Relaxed structures from a DFT study of one NO molecule in amorphous SiO2

They can include metastable forms, forms that only their symmetry keeps from distorting, and reference structures, such as a clean host or a free molecule. Many lattices were held, and may come from another functional. Learned potentials proposed many of the starting structures, and made any amorphous part.

A cell of the film with one added NO (1 N, 73 O and 36 Si atoms, net moment 1 μB), relaxed in r2SCAN+rVV10:
110
Lattice="11.4081 0.2231 0.1478 0.2229 12.0445 -0.0939 0.1478 -0.094 12.0392" pbc="T T T"
O 3.109 10.205 0.086
Si 1.756 9.318 0.195
Si 6.13 0.233 0.413
O 10.654 7.307 0.355
O 7.458 11.127 0.43
O 2.191 7.83 0.602
O 2.985 0.716 0.733
Si 7.951 9.62 0.719
O 9.568 9.742 0.671
O 8.212 3.86 0.784
Si 1.975 6.342 1.183
O 0.735 9.837 1.335
O 10.703 1.425 1.469
O 5.389 0.45 1.829
Si 10.562 6.987 1.94
Si 10.602 9.87 1.93
Si 3.811 0.724 2.124
Si 8.227 4.767 2.125
O 0.62 6.134 2.079
O 3.134 5.905 2.198
O 9.347 5.948 2.173
O 7.613 9.129 2.227
O 6.732 5.394 2.255
O 10.432 8.425 2.704
O 10.283 11.203 2.792
Si 10.137 0.788 2.868
O 3.786 2.082 3.012
O 3.622 11.513 2.978
O 8.581 1.264 3.069
O 5.732 7.639 3.238
O 8.532 3.818 3.396
Si 6.702 8.906 3.543
Si 6.048 6.076 3.552
Si 3.162 5.826 3.805
O 5.896 10.267 3.752
Si 7.878 2.446 3.945
O 6.262 2.603 3.886
O 11.129 1.327 4.041
O 4.696 5.403 4.099
Si 4.666 11.182 4.194
Si 4.786 2.092 4.325
O 2.756 7.292 4.393
O 2.253 4.683 4.505
O 4.981 0.563 4.848
O 7.109 5.944 4.763
O 7.501 8.518 4.921
O 0.316 7.197 5.334
O 3.838 10.405 5.308
Si 0.403 1.145 5.376
O 8.26 2.165 5.476
O 4.006 2.925 5.465
O 1.542 11.875 5.493
O 1.351 2.459 5.581
Si 1.824 7.715 5.649
Si 2.526 3.58 5.677
Si 7.632 7.108 5.749
O 1.67 9.288 5.948
O 9.181 6.783 6.01
Si 2.459 10.681 6.081
O 7.958 11.409 6.424
O 9.999 3.866 6.528
O 10.556 1.35 6.582
Si 10.609 7.18 6.61
Si 9.308 2.395 6.658
N 6.978 11.038 6.935
O 2.427 7.027 6.973
O 2.569 4.375 7.105
O 6.762 7.043 7.119
O 11.172 5.962 7.544
O 10.401 8.544 7.473
O 2.946 11.077 7.573
Si 10.521 4.542 7.911
Si 2.935 5.783 7.858
O 8.432 2.435 8.041
O 4.527 5.952 8.068
O 6.726 4.58 8.161
Si 6.112 6.086 8.273
O 1.808 1.389 8.528
O 11.453 3.476 8.671
O 9.217 4.795 8.844
Si 2.248 11.871 8.772
Si 7.945 3.774 8.857
Si 9.93 8.645 9.007
O 0.798 11.214 8.975
O 8.374 8.274 9.197
O 2.215 5.915 9.306
Si 1.055 2.448 9.489
O 10.16 10.08 9.672
O 6.441 6.71 9.764
O 10.816 7.575 9.823
O 2.116 3.488 10.101
O 3.088 11.802 10.131
Si 11.496 10.669 10.341
O 7.518 3.401 10.355
Si 7.721 7.447 10.437
Si 1.648 4.978 10.491
O 0.42 1.75 10.81
O 11.413 5.271 10.763
O 1.105 9.342 10.818
O 8.808 6.346 10.989
Si 10.427 6.542 10.984
O 5.36 11.642 11.329
O 9.333 1.808 11.384
Si 3.759 11.538 11.545
O 11.092 11.699 11.501
Si 8.01 2.658 11.695
O 7.465 8.483 11.672
Si 10.738 1.226 11.889
O 2.234 5.29 11.942
O 6.869 1.585 12.076

A cell of the film with one added NO (1 N, 73 O and 36 Si atoms, net moment 1 μB), relaxed in r2SCAN+rVV10:
110
Lattice="11.4081 0.2231 0.1478 0.2229 12.0445 -0.0939 0.1478 -0.094 12.0392" pbc="T T T"
O 3.079 10.23 0.145
Si 1.718 9.354 0.252
Si 6.125 0.234 0.409
O 10.679 7.325 0.356
O 7.453 11.128 0.421
O 2.991 0.748 0.733
O 2.097 7.877 0.739
Si 7.949 9.618 0.684
O 9.564 9.749 0.668
O 8.194 3.864 0.761
Si 1.942 6.351 1.229
O 0.697 9.928 1.362
O 10.689 1.412 1.468
O 5.395 0.474 1.827
Si 10.547 6.992 1.936
Si 10.572 9.889 1.946
Si 3.817 0.752 2.125
Si 8.207 4.776 2.098
O 9.307 5.975 2.138
O 0.579 6.093 2.099
O 6.705 5.385 2.225
O 3.104 5.892 2.228
O 7.586 9.102 2.178
O 10.43 8.432 2.701
O 10.218 11.207 2.817
Si 10.118 0.789 2.871
O 3.796 2.105 3.019
O 3.62 11.536 2.972
O 8.57 1.287 3.063
O 5.712 7.632 3.221
O 8.532 3.839 3.373
Si 6.045 6.071 3.53
Si 6.688 8.899 3.507
O 5.887 10.264 3.712
Si 3.171 5.82 3.83
Si 7.883 2.473 3.942
O 6.268 2.632 3.899
O 11.129 1.319 4.035
O 4.707 5.391 4.105
Si 4.673 11.193 4.176
Si 4.798 2.102 4.331
O 2.793 7.294 4.415
O 2.261 4.685 4.541
O 7.139 5.951 4.713
O 5.004 0.567 4.829
O 7.502 8.525 4.88
O 0.35 7.196 5.328
O 3.859 10.42 5.304
Si 0.413 1.134 5.367
O 8.284 2.184 5.468
O 4.014 2.915 5.482
O 1.551 11.863 5.481
O 1.362 2.446 5.583
Si 2.535 3.568 5.697
Si 7.653 7.115 5.704
Si 1.853 7.713 5.665
O 9.204 6.808 5.977
O 1.707 9.285 5.973
Si 2.482 10.687 6.084
O 10.031 3.861 6.53
O 10.569 1.338 6.576
Si 10.631 7.184 6.594
Si 9.332 2.394 6.652
O 2.447 7.012 6.986
O 2.581 4.356 7.129
O 6.773 7.026 7.067
O 11.176 5.968 7.539
O 10.447 8.55 7.457
O 2.966 11.103 7.571
Si 10.539 4.544 7.915
Si 2.962 5.769 7.866
O 8.466 2.417 8.039
O 6.755 4.544 8.089
O 4.558 5.931 8.061
Si 6.151 6.053 8.218
O 1.818 1.394 8.558
O 11.481 3.492 8.684
Si 7.959 3.759 8.833
O 9.227 4.786 8.839
Si 2.257 11.872 8.781
Si 9.965 8.643 8.987
O 0.815 11.195 8.972
O 8.414 8.249 9.15
O 2.256 5.911 9.319
Si 1.069 2.46 9.514
O 6.526 6.648 9.703
O 10.171 10.076 9.665
O 10.854 7.583 9.816
O 2.131 3.492 10.141
O 3.084 11.783 10.146
O 7.506 3.4 10.328
Si 11.5 10.668 10.344
Si 7.765 7.431 10.396
Si 1.671 4.991 10.508
O 0.42 1.763 10.827
O 11.437 5.28 10.766
O 1.098 9.35 10.855
O 8.847 6.349 10.984
Si 10.461 6.557 10.983
O 4.427 7.873 11.006
O 5.347 11.622 11.345
O 9.328 1.821 11.373
O 11.075 11.711 11.481
O 7.494 8.496 11.607
Si 3.746 11.543 11.568
Si 7.997 2.661 11.673
N 4.814 7.124 11.81
Si 10.727 1.232 11.887
O 6.86 1.582 12.046
O 2.241 5.352 11.952

A cell of the film with one added NO (1 N, 73 O and 36 Si atoms, net moment 1 μB), relaxed in r2SCAN+rVV10:
110
Lattice="11.4081 0.2231 0.1478 0.2229 12.0445 -0.0939 0.1478 -0.094 12.0392" pbc="T T T"
O 3.079 10.225 0.144
Si 1.722 9.343 0.25
Si 6.121 0.233 0.408
O 10.673 7.321 0.355
O 7.456 11.133 0.415
O 2.988 0.745 0.734
O 2.107 7.863 0.725
Si 7.954 9.624 0.68
O 9.569 9.754 0.669
O 8.202 3.855 0.764
Si 1.942 6.342 1.228
O 0.703 9.909 1.366
O 10.69 1.41 1.47
O 5.391 0.465 1.827
Si 10.543 6.988 1.936
Si 10.576 9.884 1.948
Si 3.813 0.749 2.125
Si 8.21 4.767 2.1
O 9.308 5.968 2.14
O 0.578 6.094 2.1
O 6.706 5.37 2.226
O 3.102 5.887 2.231
O 7.586 9.107 2.173
O 10.423 8.428 2.702
O 10.229 11.203 2.82
Si 10.122 0.787 2.873
O 3.797 2.103 3.017
O 3.613 11.536 2.974
O 8.572 1.279 3.064
O 5.716 7.625 3.207
O 8.536 3.831 3.377
Si 6.047 6.065 3.527
Si 6.686 8.896 3.499
O 5.878 10.257 3.705
Si 3.172 5.817 3.833
Si 7.883 2.465 3.943
O 6.269 2.627 3.898
O 11.129 1.32 4.038
O 4.709 5.389 4.105
Si 4.67 11.189 4.174
Si 4.799 2.098 4.33
O 2.796 7.292 4.419
O 2.263 4.683 4.544
O 7.141 5.951 4.71
O 5.004 0.562 4.826
O 7.495 8.525 4.875
O 0.349 7.198 5.324
O 3.858 10.418 5.305
Si 0.414 1.133 5.37
O 8.282 2.175 5.469
O 4.016 2.912 5.483
O 1.549 11.861 5.484
O 1.364 2.445 5.586
Si 2.537 3.566 5.699
Si 7.65 7.117 5.702
Si 1.853 7.711 5.666
O 9.203 6.816 5.976
O 1.708 9.283 5.975
Si 2.482 10.685 6.085
O 10.026 3.861 6.525
O 10.569 1.338 6.579
Si 10.631 7.187 6.591
Si 9.331 2.393 6.652
O 2.44 7.008 6.99
O 2.583 4.352 7.132
O 6.77 7.025 7.064
O 11.174 5.967 7.532
O 10.454 8.552 7.457
O 2.968 11.102 7.572
Si 10.536 4.545 7.909
Si 2.959 5.766 7.869
O 8.464 2.419 8.039
O 6.751 4.547 8.099
O 4.555 5.934 8.06
Si 6.148 6.057 8.22
O 1.807 1.388 8.556
O 11.478 3.493 8.677
Si 7.959 3.761 8.835
O 9.226 4.789 8.834
Si 2.254 11.868 8.781
Si 9.968 8.64 8.986
O 0.815 11.183 8.969
O 8.416 8.244 9.141
O 2.256 5.907 9.324
Si 1.061 2.457 9.509
O 6.518 6.661 9.703
O 10.17 10.07 9.672
O 10.854 7.578 9.815
O 2.127 3.485 10.137
O 3.078 11.783 10.148
O 7.514 3.398 10.331
Si 11.503 10.661 10.346
Si 7.767 7.433 10.391
Si 1.669 4.984 10.509
O 0.405 1.767 10.823
O 11.434 5.275 10.766
O 1.101 9.34 10.855
O 8.844 6.346 10.979
Si 10.459 6.553 10.982
O 4.573 7.86 11.217
O 5.344 11.621 11.343
O 9.316 1.795 11.381
O 11.091 11.705 11.485
O 7.507 8.502 11.6
Si 3.743 11.54 11.568
Si 7.995 2.654 11.676
Si 10.725 1.226 11.889
O 6.846 1.586 12.048
O 2.236 5.334 11.957
N 4.909 7.034 11.965

A cell of the film with one added NO (1 N, 73 O and 36 Si atoms, net moment 1 μB), relaxed in r2SCAN+rVV10:
110
Lattice="11.4081 0.2231 0.1478 0.2229 12.0445 -0.0939 0.1478 -0.094 12.0392" pbc="T T T"
O 3.102 10.218 0.09
O 4.829 6.817 0.205
Si 1.739 9.345 0.205
O 10.634 7.326 0.344
Si 6.123 0.26 0.397
O 7.463 11.165 0.412
O 2.138 7.855 0.632
O 2.982 0.738 0.716
Si 7.949 9.652 0.68
O 9.566 9.771 0.656
O 8.195 3.885 0.77
Si 1.948 6.357 1.195
O 0.722 9.888 1.337
O 10.688 1.445 1.46
O 5.385 0.478 1.814
Si 10.537 7.008 1.928
Si 10.589 9.898 1.924
Si 3.806 0.752 2.108
Si 8.214 4.779 2.118
O 0.585 6.137 2.076
O 3.097 5.907 2.217
O 9.31 5.981 2.162
O 7.583 9.135 2.173
O 6.708 5.376 2.27
O 10.419 8.45 2.689
O 10.259 11.225 2.791
Si 10.122 0.809 2.859
O 3.782 2.108 2.999
O 3.609 11.538 2.956
O 8.565 1.283 3.055
O 5.723 7.638 3.219
O 8.536 3.832 3.385
Si 6.688 8.916 3.499
Si 6.04 6.081 3.561
O 5.874 10.271 3.714
Si 3.152 5.84 3.819
Si 7.871 2.465 3.936
O 6.257 2.633 3.884
O 11.115 1.347 4.032
O 4.686 5.416 4.113
Si 4.657 11.2 4.167
Si 4.782 2.109 4.314
O 2.77 7.315 4.4
O 2.242 4.703 4.524
O 7.123 5.962 4.75
O 4.983 0.576 4.819
O 7.506 8.543 4.87
O 0.324 7.217 5.31
O 3.836 10.431 5.291
Si 0.394 1.161 5.367
O 8.26 2.176 5.465
O 3.997 2.932 5.46
O 1.532 11.889 5.478
O 1.344 2.472 5.581
Si 1.826 7.735 5.647
Si 2.52 3.59 5.683
Si 7.639 7.146 5.716
O 9.185 6.827 5.999
O 1.677 9.307 5.95
Si 2.459 10.704 6.07
O 10.002 3.885 6.51
O 10.549 1.365 6.576
Si 9.306 2.417 6.646
Si 10.621 7.205 6.592
O 2.412 7.037 6.975
O 2.568 4.381 7.113
O 6.745 7.085 7.068
O 11.175 5.982 7.522
O 10.447 8.572 7.455
O 2.947 11.108 7.559
Si 10.525 4.563 7.893
Si 2.933 5.796 7.856
O 8.431 2.463 8.029
O 4.528 5.971 8.04
O 6.738 4.616 8.124
Si 6.115 6.119 8.22
O 1.809 1.411 8.531
O 11.459 3.5 8.657
Si 7.945 3.806 8.836
O 9.222 4.82 8.825
Si 2.248 11.891 8.765
Si 9.955 8.668 8.983
O 0.799 11.231 8.965
O 8.4 8.286 9.141
O 2.232 5.932 9.312
Si 1.051 2.472 9.485
O 6.451 6.767 9.693
O 10.163 10.101 9.66
O 10.835 7.601 9.811
O 2.112 3.507 10.105
O 3.086 11.806 10.123
O 7.511 3.436 10.332
Si 11.493 10.694 10.335
Si 7.735 7.479 10.387
Si 1.648 4.999 10.493
O 0.404 1.778 10.802
O 11.413 5.294 10.75
O 1.098 9.37 10.823
O 8.808 6.373 10.951
Si 10.427 6.567 10.965
O 5.355 11.649 11.322
O 9.315 1.836 11.375
Si 3.753 11.548 11.54
O 11.077 11.728 11.485
O 7.482 8.534 11.607
Si 7.991 2.69 11.675
Si 10.72 1.253 11.878
O 2.221 5.314 11.948
O 6.847 1.617 12.047
N 5.663 5.811 12.005

A cell of the film with one added NO (1 N, 73 O and 36 Si atoms, net moment 1 μB), relaxed in r2SCAN+rVV10:
110
Lattice="11.4081 0.2231 0.1478 0.2229 12.0445 -0.0939 0.1478 -0.094 12.0392" pbc="T T T"
O 3.111 10.274 0.078
Si 1.757 9.391 0.192
Si 6.148 0.291 0.412
N 4.684 3.735 0.364
O 10.66 7.352 0.352
O 7.442 11.161 0.471
O 2.19 7.906 0.615
O 2.991 0.788 0.705
Si 7.949 9.657 0.729
O 9.565 9.791 0.662
O 8.201 3.926 0.784
Si 1.963 6.412 1.179
O 0.732 9.916 1.326
O 10.72 1.484 1.458
O 5.4 0.579 1.809
Si 10.561 7.049 1.94
Si 10.599 9.935 1.92
Si 3.814 0.814 2.099
Si 8.221 4.835 2.124
O 0.62 6.203 2.09
O 3.13 5.943 2.174
O 9.346 6.011 2.175
O 7.625 9.149 2.234
O 6.732 5.474 2.252
O 10.438 8.492 2.696
O 10.271 11.269 2.778
Si 10.135 0.854 2.852
O 3.641 11.578 2.93
O 8.579 1.338 3.041
O 3.765 2.151 3.015
O 5.713 7.702 3.252
O 8.521 3.887 3.396
Si 6.699 8.96 3.546
Si 6.04 6.138 3.553
O 5.907 10.334 3.729
Si 3.154 5.871 3.784
Si 7.873 2.508 3.933
O 6.257 2.666 3.883
O 11.12 1.392 4.031
O 4.688 5.451 4.082
Si 4.667 11.246 4.159
Si 4.779 2.154 4.318
O 2.742 7.338 4.363
O 2.248 4.729 4.49
O 4.972 0.622 4.829
O 7.096 6.005 4.768
O 7.492 8.579 4.929
O 0.31 7.243 5.327
O 3.833 10.464 5.266
Si 0.399 1.201 5.364
O 8.268 2.21 5.46
O 4.004 2.983 5.465
O 1.537 11.928 5.466
O 1.348 2.513 5.577
Si 1.819 7.765 5.625
Si 2.522 3.635 5.669
Si 7.627 7.167 5.753
O 1.669 9.341 5.916
O 9.176 6.832 6.009
Si 2.457 10.734 6.049
O 10.01 3.915 6.522
O 10.555 1.399 6.574
Si 9.309 2.449 6.646
Si 10.607 7.225 6.607
O 2.439 7.087 6.947
O 2.561 4.436 7.094
O 6.759 7.101 7.124
O 11.176 6.009 7.54
O 10.401 8.589 7.469
O 2.943 11.128 7.542
Si 2.933 5.845 7.844
Si 10.53 4.586 7.909
O 8.43 2.491 8.027
O 4.524 6.005 8.066
O 6.726 4.636 8.158
Si 6.109 6.141 8.274
O 1.846 1.451 8.516
O 11.459 3.515 8.671
Si 7.948 3.83 8.846
O 9.223 4.845 8.835
Si 2.27 11.928 8.752
Si 9.931 8.704 9.002
O 0.814 11.289 8.973
O 8.375 8.336 9.203
O 2.204 5.991 9.287
Si 1.086 2.504 9.479
O 10.173 10.146 9.647
O 6.439 6.767 9.762
O 10.816 7.639 9.826
O 2.131 3.566 10.084
O 3.129 11.842 10.098
O 7.524 3.459 10.345
Si 11.5 10.738 10.329
Si 7.719 7.501 10.436
Si 1.641 5.05 10.47
O 11.405 5.324 10.738
O 0.489 1.786 10.809
O 1.106 9.412 10.814
O 8.807 6.399 10.985
Si 10.425 6.596 10.977
O 5.377 11.7 11.33
O 9.403 1.942 11.355
Si 3.772 11.601 11.53
O 11.072 11.766 11.482
Si 8.045 2.726 11.68
O 5.019 4.529 11.672
O 7.458 8.53 11.676
Si 10.773 1.297 11.876
O 2.201 5.375 11.928
O 6.945 1.604 12.033

A cell of the film with one added NO (1 N, 73 O and 36 Si atoms, net moment 1 μB), relaxed in r2SCAN+rVV10:
110
Lattice="11.4081 0.2231 0.1478 0.2229 12.0445 -0.0939 0.1478 -0.094 12.0392" pbc="T T T"
O 3.1 10.192 0.113
Si 1.732 9.329 0.223
O 5.014 7.332 0.347
Si 6.132 0.235 0.406
O 10.656 7.307 0.356
O 7.472 11.142 0.429
O 2.991 0.713 0.723
O 2.111 7.832 0.659
Si 7.963 9.629 0.685
O 9.578 9.754 0.672
O 8.19 3.868 0.769
Si 1.925 6.327 1.214
O 0.724 9.881 1.358
O 10.699 1.421 1.466
O 5.397 0.471 1.821
Si 10.534 6.991 1.94
Si 10.592 9.883 1.944
Si 3.816 0.733 2.116
Si 8.203 4.771 2.111
O 0.572 6.104 2.104
O 6.705 5.385 2.243
O 3.098 5.895 2.215
O 9.303 5.97 2.157
O 7.583 9.097 2.17
O 10.423 8.432 2.703
O 10.258 11.209 2.81
Si 10.13 0.794 2.868
O 3.784 2.086 3.009
O 3.628 11.514 2.961
O 8.575 1.275 3.058
O 5.715 7.634 3.249
O 8.527 3.826 3.38
Si 6.043 6.071 3.547
Si 6.698 8.899 3.51
O 5.902 10.266 3.725
Si 3.164 5.819 3.818
Si 7.876 2.456 3.938
O 6.261 2.614 3.887
O 11.127 1.332 4.037
O 4.697 5.389 4.098
Si 4.674 11.182 4.175
Si 4.787 2.092 4.322
O 2.785 7.291 4.406
O 2.253 4.682 4.526
O 7.129 5.947 4.737
O 4.989 0.561 4.831
O 7.522 8.523 4.877
O 0.34 7.183 5.314
O 3.851 10.409 5.297
Si 0.407 1.141 5.371
O 8.272 2.167 5.465
O 4.007 2.916 5.469
O 1.547 11.87 5.479
O 1.355 2.454 5.59
Si 2.53 3.574 5.69
Si 7.647 7.12 5.717
Si 1.84 7.711 5.652
O 1.686 9.286 5.944
O 9.195 6.803 6.003
Si 2.47 10.681 6.071
O 10.017 3.861 6.52
O 10.559 1.341 6.577
Si 9.318 2.395 6.648
Si 10.634 7.176 6.593
O 2.429 7.023 6.983
O 2.58 4.368 7.118
O 6.757 7.052 7.075
O 11.183 5.957 7.532
O 10.475 8.547 7.454
O 2.952 11.081 7.563
Si 10.537 4.536 7.905
Si 2.946 5.781 7.866
O 8.443 2.434 8.031
O 6.748 4.584 8.122
O 4.541 5.952 8.061
Si 6.129 6.089 8.233
O 1.828 1.384 8.546
O 11.473 3.473 8.667
Si 7.954 3.777 8.837
O 9.232 4.789 8.835
Si 2.26 11.862 8.774
Si 9.978 8.643 8.978
O 0.808 11.208 8.975
O 8.424 8.247 9.118
O 2.233 5.912 9.317
Si 1.068 2.448 9.496
O 6.487 6.715 9.716
O 10.169 10.077 9.659
O 10.853 7.583 9.821
O 2.127 3.487 10.115
O 3.098 11.766 10.132
O 7.512 3.411 10.333
Si 11.494 10.675 10.342
Si 7.77 7.457 10.377
Si 1.658 4.979 10.499
O 0.423 1.753 10.814
O 11.421 5.27 10.754
O 1.095 9.352 10.84
O 8.83 6.353 10.962
Si 10.448 6.549 10.976
O 5.362 11.612 11.339
O 9.333 1.829 11.378
N 4.538 7.285 11.401
O 11.071 11.71 11.487
O 7.525 8.526 11.584
Si 3.76 11.516 11.553
Si 7.999 2.667 11.676
Si 10.731 1.235 11.885
O 6.86 1.586 12.041
O 2.207 5.294 11.964

A cell of the film with one added NO (1 N, 73 O and 36 Si atoms, net moment 1 μB), relaxed in r2SCAN+rVV10:
110
Lattice="11.881 -0.0598 -0.2969 -0.0683 11.3876 -0.4657 -0.3172 -0.477 11.2424" pbc="T T T"
O 8.494 9.504 -0.253
O 4.041 1.26 -0.154
Si 2.64 0.465 -0.082
O 5.242 3.54 -0.125
Si 10.964 4.698 -0.086
Si 7.258 6.02 -0.077
Si 0.953 2.711 0.198
O 4.783 9.026 0.379
N 5.536 9.906 0.502
O 2.073 3.868 0.587
O 8.203 7.12 0.608
O 8.549 0.639 0.907
O 9.836 4.159 0.952
Si 8.81 8.549 1.006
O 11.523 10.765 1.011
O 6.754 5.114 1.155
O 0.165 5.516 1.159
Si 5.897 3.755 1.331
O 10.401 8.391 1.293
O 2.224 0.162 1.452
O 0.4 2.052 1.584
Si 1.682 5.122 1.569
O 2.561 6.484 1.584
O 1.145 8.698 1.656
O 6.701 2.41 1.752
Si 11.619 9.322 1.766
Si 0.799 0.593 2.134
Si 7.851 1.34 2.173
O 8.219 9.172 2.367
Si 9.73 3.692 2.518
O 4.845 4.124 2.506
Si 2.164 7.782 2.505
O 9.073 2.228 2.775
O 3.461 8.617 2.974
O 1.68 4.613 3.087
O 7.229 0.179 3.151
O 8.75 4.806 3.154
O 11.129 3.661 3.327
Si 7.242 10.039 3.305
O 5.889 9.14 3.425
O 11.652 9.657 3.379
O 0.881 0.686 3.732
O 4.763 6.534 3.696
Si 4.992 4.936 3.908
O 1.376 7.387 3.862
Si 4.704 8.154 3.916
Si 0.633 4.224 4.252
Si 0.375 11.024 4.426
O 6.485 4.872 4.511
Si 8.079 4.837 4.61
O 7.812 10.154 4.809
O 3.996 4.152 4.912
O 1.476 3.136 5.084
O 0.357 5.486 5.237
O 1.74 10.857 5.307
O 8.439 3.494 5.407
O 8.745 6.08 5.399
Si 1.155 6.884 5.372
O 4.505 8.352 5.524
O 11.211 0.193 5.601
Si 2.948 3.27 5.766
O 3.392 1.716 6.042
O 2.598 6.638 6.08
Si 7.882 10.963 6.195
O 8.397 1.086 6.349
O 0.299 7.932 6.261
Si 8.912 2.574 6.617
O 10.54 2.555 6.617
Si 3.739 7.582 6.739
Si 2.386 0.648 6.752
Si 11.423 1.229 6.854
Si 9.272 6.16 6.921
O 6.43 11.025 6.917
O 2.781 4.06 7.152
O 9.831 7.641 7.185
O 8.955 10.262 7.179
O 1.129 1.532 7.304
O 10.52 5.158 7.298
Si 11.409 7.991 7.388
O 2.915 8.638 7.646
O 4.788 6.795 7.696
O 8.022 5.787 7.867
O 3.089 -0.086 7.987
O 8.231 3.13 7.99
O 11.41 9.497 7.955
O 10.877 0.621 8.238
Si 10.207 10.575 8.159
O 5.85 4.458 8.345
Si 3.263 9.986 8.427
Si 7.473 4.432 8.567
Si 11.505 5.376 8.592
Si 2.51 4.108 8.725
O 0.148 6.979 8.75
O 4.837 10.037 8.778
Si 5.991 -0.193 8.91
Si 4.953 5.718 8.909
O 0.935 4.468 8.981
O 5.378 1.299 9.155
O 3.056 2.698 9.328
O 3.456 5.275 9.347
O 9.73 10.653 9.694
O 2.357 10.06 9.77
O 7.222 -0.462 9.887
O 10.495 5.213 9.879
Si 4.267 1.977 10.13
O 7.75 4.549 10.159
O 5.761 6.235 10.242
O 11.258 2.881 10.455
Si 8.309 10.54 10.454
O 1.206 1.017 10.558

A cell of the film with one added NO (1 N, 73 O and 36 Si atoms, net moment 1 μB), relaxed in r2SCAN+rVV10:
110
Lattice="11.881 -0.0598 -0.2969 -0.0683 11.3876 -0.4657 -0.3172 -0.477 11.2424" pbc="T T T"
O 8.481 9.512 -0.253
Si 2.649 0.465 -0.075
O 4.048 1.261 -0.15
O 5.246 3.543 -0.129
Si 10.964 4.693 -0.087
Si 7.259 6.022 -0.082
Si 0.958 2.71 0.198
N 4.909 8.863 0.472
O 5.482 9.88 0.477
O 2.076 3.87 0.585
O 8.212 7.12 0.594
O 8.544 0.648 0.902
O 9.837 4.153 0.95
Si 8.804 8.553 1.001
O 11.526 10.771 1.013
O 6.752 5.122 1.152
O 0.163 5.512 1.159
Si 5.897 3.762 1.329
O 10.393 8.404 1.295
O 2.229 0.164 1.458
O 0.406 2.055 1.585
Si 1.681 5.122 1.569
O 2.558 6.485 1.583
O 1.138 8.697 1.655
O 6.701 2.418 1.755
Si 11.617 9.328 1.767
Si 0.804 0.597 2.138
Si 7.849 1.344 2.171
O 8.195 9.165 2.359
Si 9.731 3.69 2.517
O 4.843 4.132 2.503
Si 2.161 7.783 2.502
O 9.071 2.227 2.777
O 3.46 8.621 2.964
O 7.223 0.177 3.141
O 1.681 4.613 3.087
O 8.754 4.807 3.153
O 11.131 3.657 3.326
Si 7.235 10.042 3.306
O 5.881 9.15 3.439
O 11.652 9.661 3.38
O 0.882 0.69 3.736
O 4.757 6.538 3.702
Si 4.991 4.94 3.907
O 1.38 7.391 3.864
Si 4.697 8.159 3.917
Si 0.633 4.223 4.251
Si 0.374 11.027 4.428
O 6.487 4.877 4.504
Si 8.08 4.841 4.607
O 7.822 10.159 4.803
O 4 4.15 4.912
O 1.478 3.139 5.086
O 0.352 5.488 5.231
O 1.739 10.858 5.311
O 8.44 3.5 5.407
O 8.746 6.084 5.398
Si 1.151 6.885 5.372
O 4.486 8.359 5.523
O 11.21 0.196 5.603
Si 2.95 3.27 5.768
O 3.391 1.715 6.046
O 2.59 6.635 6.086
Si 7.886 10.966 6.191
O 8.401 1.089 6.342
O 0.292 7.931 6.26
Si 8.913 2.577 6.615
O 10.541 2.558 6.618
Si 3.73 7.582 6.74
Si 2.385 0.648 6.757
Si 11.423 1.232 6.856
Si 9.271 6.162 6.92
O 6.432 11.029 6.91
O 2.785 4.06 7.153
O 9.828 7.643 7.189
O 8.957 10.266 7.178
O 1.128 1.535 7.307
O 10.52 5.16 7.297
Si 11.407 7.992 7.39
O 4.786 6.796 7.689
O 2.908 8.635 7.654
O 8.021 5.785 7.865
O 3.082 -0.088 7.994
O 8.229 3.128 7.988
O 11.41 9.498 7.955
O 10.877 0.624 8.24
Si 10.208 10.577 8.159
O 5.847 4.458 8.34
Si 3.264 9.983 8.432
Si 7.47 4.43 8.564
Si 11.504 5.376 8.591
Si 2.511 4.11 8.726
O 0.146 6.98 8.751
O 4.841 10.036 8.768
Si 5.991 -0.191 8.902
Si 4.953 5.72 8.903
O 0.935 4.469 8.979
O 5.373 1.3 9.148
O 3.054 2.7 9.332
O 3.457 5.277 9.347
O 9.729 10.651 9.694
O 2.369 10.056 9.783
O 7.223 -0.452 9.881
O 10.495 5.208 9.877
Si 4.269 1.979 10.13
O 7.746 4.544 10.156
O 5.767 6.241 10.231
O 11.262 2.878 10.454
Si 8.305 10.546 10.45
O 1.213 1.014 10.562
